Relaxed surfaces of PLa2S2Rb (P-3m1)

Miller indices refer to the conventional cell with roughly a = 4.3 Å, c = 11.2 Å. A slab's termination, or an adsorbate's site, needn't be the most stable one. Unless it was free, the lattice is the bulk crystal's, which may come from another functional.

A (01-12) slab (10 La, 5 P, 5 Rb and 10 S atoms), relaxed in r2SCAN+rVV10:
30
Lattice="4.2909 0 0 0 13.3515 0 0 0 28.7211" pbc="T T F"
Rb 0 4.601 8.018
S 2.145 7.254 7.988
La 0 9.077 8.258
P 2.145 11.271 8.295
S 2.145 1.937 8.403
La 0 13.331 8.379
S 0 9.215 11.079
Rb 2.145 6.637 11.239
La 2.145 2.154 11.294
La 2.145 11.163 11.265
P 0 13.339 11.292
S 0 4.077 11.473
S 2.145 11.335 14.157
La 0 13.274 14.34
P 2.145 2.068 14.361
La 0 4.214 14.381
Rb 0 8.744 14.361
S 2.145 6.154 14.564
S 0 0.059 17.248
La 2.145 1.983 17.427
P 0 4.15 17.429
La 2.145 6.326 17.456
Rb 2.145 10.852 17.483
S 0 8.274 17.642
S 2.145 2.2 20.318
La 0 4.158 20.342
P 2.145 6.217 20.427
La 0 8.411 20.463
S 2.145 10.235 20.733
Rb 0 12.887 20.703

A (0001) slab (4 La, 2 P, 2 Rb and 4 S atoms), relaxed in r2SCAN+rVV10:
12
Lattice="4.2909 0 0 0 7.432 0 0 0 26.9918" pbc="T T F"
Rb 0 0.041 8.263
S 2.145 6.235 10.185
S 0 2.442 10.262
La 0 4.928 11.7
La 2.145 1.261 11.763
P 2.145 3.753 13.476
P 0 7.395 13.515
La 0 2.455 15.229
La 2.145 6.22 15.292
S 2.145 1.274 16.73
S 0 4.913 16.807
Rb 2.145 3.675 18.728

A (01-13) slab (20 La, 10 P, 10 Rb and 20 S atoms), relaxed in r2SCAN+rVV10:
60
Lattice="8.5817 0 0 -2.1454 15.7259 0 0 0 29.0048" pbc="T T F"
Rb 0 3.488 7.905
S 2.109 1.251 8.726
S 6.472 1.252 8.727
La 2.146 15.135 9.062
La 6.436 15.073 9.09
P 0.015 13.066 9.402
P 4.275 13.065 9.4
S -0.003 9.079 9.825
S 4.294 9.103 9.849
La 2.143 10.948 9.787
La 6.439 10.943 9.785
Rb 2.19 6.596 10.492
Rb 6.392 6.594 10.493
S 0 4.07 11.197
S 4.291 4.059 11.304
La 2.163 2.123 11.473
La 6.419 2.123 11.473
P 2.146 15.72 11.923
P 6.436 15.714 11.927
La 0.002 13.584 12.335
La 4.288 13.582 12.333
S 2.144 11.631 12.527
S 6.438 11.633 12.519
Rb 0 9.145 13.156
Rb 4.291 9.151 13.172
S 2.137 6.671 13.862
S 6.445 6.672 13.864
La 0 4.737 14.073
La 4.291 4.737 14.097
P 2.145 2.634 14.502
P 6.436 2.634 14.502
La 0 0.532 14.908
La 4.291 0.531 14.932
S 0.008 14.323 15.142
S 4.283 14.322 15.141
Rb 2.145 11.85 15.849
Rb 6.436 11.843 15.833
S 0.001 9.364 16.478
S 4.29 9.361 16.486
La 2.143 7.41 16.67
La 6.439 7.412 16.671
P 0 5.274 17.081
P 4.291 5.28 17.078
La 2.128 3.145 17.532
La 6.454 3.145 17.532
S 0 1.21 17.701
S 4.291 1.198 17.807
Rb -0.044 14.399 18.512
Rb 4.335 14.4 18.511
La 0.003 10.046 19.217
La 4.288 10.051 19.22
S 2.148 11.915 19.18
S 6.433 11.891 19.155
P 2.13 7.929 19.603
P 6.452 7.93 19.605
La 0 5.859 19.943
La 4.292 5.922 19.914
S 2.182 4.017 20.278
S 6.4 4.016 20.278
Rb 4.291 1.781 21.1

A (01-11) slab (16 La, 8 P, 8 Rb and 16 S atoms), relaxed in r2SCAN+rVV10:
48
Lattice="8.5817 0 0 -2.1454 11.6977 0 0 0 29.9941" pbc="T T F"
Rb -0.001 5.647 7.79
S 2.1 7.976 8.439
S 6.481 7.979 8.435
La 4.29 9.535 9.181
La 0 9.622 9.219
P 2.158 11.682 9.837
P 6.425 11.689 9.841
La 2.156 1.905 10.457
La 6.427 1.897 10.464
S 0.001 3.836 10.866
S 4.291 3.763 11.003
Rb 2.199 6.361 11.326
Rb 6.383 6.361 11.324
S 0.001 8.928 11.974
S 4.29 8.929 11.955
La 2.148 10.744 12.662
La 6.434 10.748 12.66
P 2.138 1.162 13.256
P 6.443 1.154 13.282
La 4.293 3.242 13.827
La -0.002 3.258 13.798
S 2.14 5.065 14.484
S 6.442 5.068 14.481
Rb -0.001 7.62 14.996
Rb 4.292 7.62 14.998
S 2.151 10.174 15.51
S 6.431 10.171 15.513
La 2.144 0.299 16.167
La 6.438 0.283 16.196
P -0.007 2.388 16.712
P 4.298 2.38 16.738
La 2.143 4.495 17.332
La 6.438 4.491 17.334
S 0.001 6.31 18.039
S 4.29 6.311 18.02
Rb 2.092 8.878 18.668
Rb 6.489 8.878 18.67
S 0 11.476 18.991
S 4.29 11.403 19.128
La 0.01 1.645 19.53
La 4.28 1.636 19.537
P 2.133 3.557 20.157
P 6.448 3.55 20.153
La 4.291 5.617 20.775
La 0 5.704 20.813
S 2.19 7.263 21.555
S 6.392 7.26 21.559
Rb 4.292 9.592 22.204

A (0001) slab (8 La, 4 P, 4 Rb and 8 S atoms), relaxed in r2SCAN+rVV10 with the first 14 atoms held:
24
Lattice="4.2909 0 0 0 7.432 0 0 0 38.0835" pbc="T T F"
P 0 0 13.496
P 2.145 3.716 13.496
La 0 2.477 15.259
La 2.145 6.193 15.259
S 2.145 1.239 16.768
S 0 4.955 16.768
Rb 0 0 19.042
Rb 2.145 3.716 19.042
S 0 2.477 21.315
S 2.145 6.193 21.315
La 2.145 1.239 22.825
La 0 4.955 22.825
P 0 0 24.588
P 2.145 3.716 24.588
Rb 0 0.035 8.272
S 2.145 6.22 10.196
S 0 2.453 10.251
La 0 4.926 11.703
La 2.145 1.26 11.761
La 0 2.456 26.323
La 2.145 6.222 26.38
S 2.145 1.263 27.833
S 0 4.928 27.888
Rb 2.145 3.681 29.811

A (01-12) slab (14 La, 7 P, 7 Rb and 14 S atoms), relaxed in r2SCAN+rVV10 with the first 14 atoms held:
42
Lattice="4.2909 0 0 0 13.3515 0 0 0 34.8953" pbc="T T F"
P 2.145 2.068 14.361
La 0 4.223 14.408
Rb 0 8.744 14.361
S 2.145 6.166 14.597
S 0 0.039 17.211
La 2.145 1.983 17.4
P 0 4.137 17.448
Rb 2.145 10.813 17.448
La 2.145 6.291 17.495
S 0 8.235 17.684
S 2.145 2.108 20.298
La 0 4.051 20.487
P 2.145 6.205 20.535
Rb 0 12.881 20.535
Rb 0 4.619 8.033
S 2.145 7.27 8.001
La 0 9.093 8.26
P 2.145 11.287 8.287
S 2.145 1.955 8.407
La 0 13.347 8.374
S 0 9.227 11.079
La 2.145 2.17 11.297
Rb 2.145 6.65 11.262
La 2.145 11.175 11.257
P 0 13.349 11.283
S 0 4.091 11.489
S 2.145 11.332 14.148
La 0 13.276 14.32
La 0 8.349 20.575
S 2.145 10.293 20.747
S 0 4.183 23.406
Rb 2.145 1.624 23.633
La 2.145 6.104 23.598
P 0 8.276 23.613
La 2.145 10.45 23.638
S 0 12.399 23.816
S 2.145 6.319 26.488
La 0 8.278 26.522
P 2.145 10.339 26.609
La 0 12.532 26.635
S 2.145 1.004 26.894
Rb 0 3.655 26.862
